Relaxed structures from a DFT study of the gas-phase oxidative addition Ru(CH2CHCHCH2)(CO)2 + HI → RuH(CH2CHCHCH2)I(CO)2

They can include metastable forms and fragments. Learned potentials proposed many of the starting structures.

A free molecule (6 C, 7 H, 1 I, 2 O and 1 Ru atoms, singlet), relaxed in ωB97X-D3(BJ):
17
pbc="F F F"
Ru -0.381 0.513 -0.002
C -0.528 -1.717 0.197
H -0.092 -1.886 1.183
H -1.488 -2.207 0.021
C 0.253 -1.361 -0.91
H -0.072 -1.575 -1.93
C 1.406 -0.506 -0.714
H 1.913 -0.104 -1.594
C 1.712 -0.057 0.576
H 2.467 0.725 0.69
H 1.544 -0.674 1.459
C 0.007 2.386 0.175
O 0.275 3.485 0.278
C -2.281 0.69 -0.215
O -3.407 0.756 -0.348
H -0.414 0.912 -1.539
I -0.915 0.621 2.674

The reactants' complex (6 C, 7 H, 1 I, 2 O and 1 Ru atoms, singlet), relaxed in ωB97X-D3(BJ):
17
pbc="F F F"
Ru -0.137 0.603 -0.051
C -0.287 -1.018 -1.398
H -1.187 -1.616 -1.217
H -0.096 -0.853 -2.463
C 0.873 -1.243 -0.556
H 1.895 -1.289 -0.942
C 0.631 -1.244 0.837
H 1.48 -1.232 1.527
C -0.711 -1.028 1.299
H -0.838 -0.865 2.374
H -1.532 -1.582 0.835
C -1.895 1.291 -0.227
O -2.988 1.597 -0.387
C 0.672 1.726 -1.349
O 1.159 2.389 -2.148
I 0.678 2.126 2.009
H 2.283 2.237 1.856
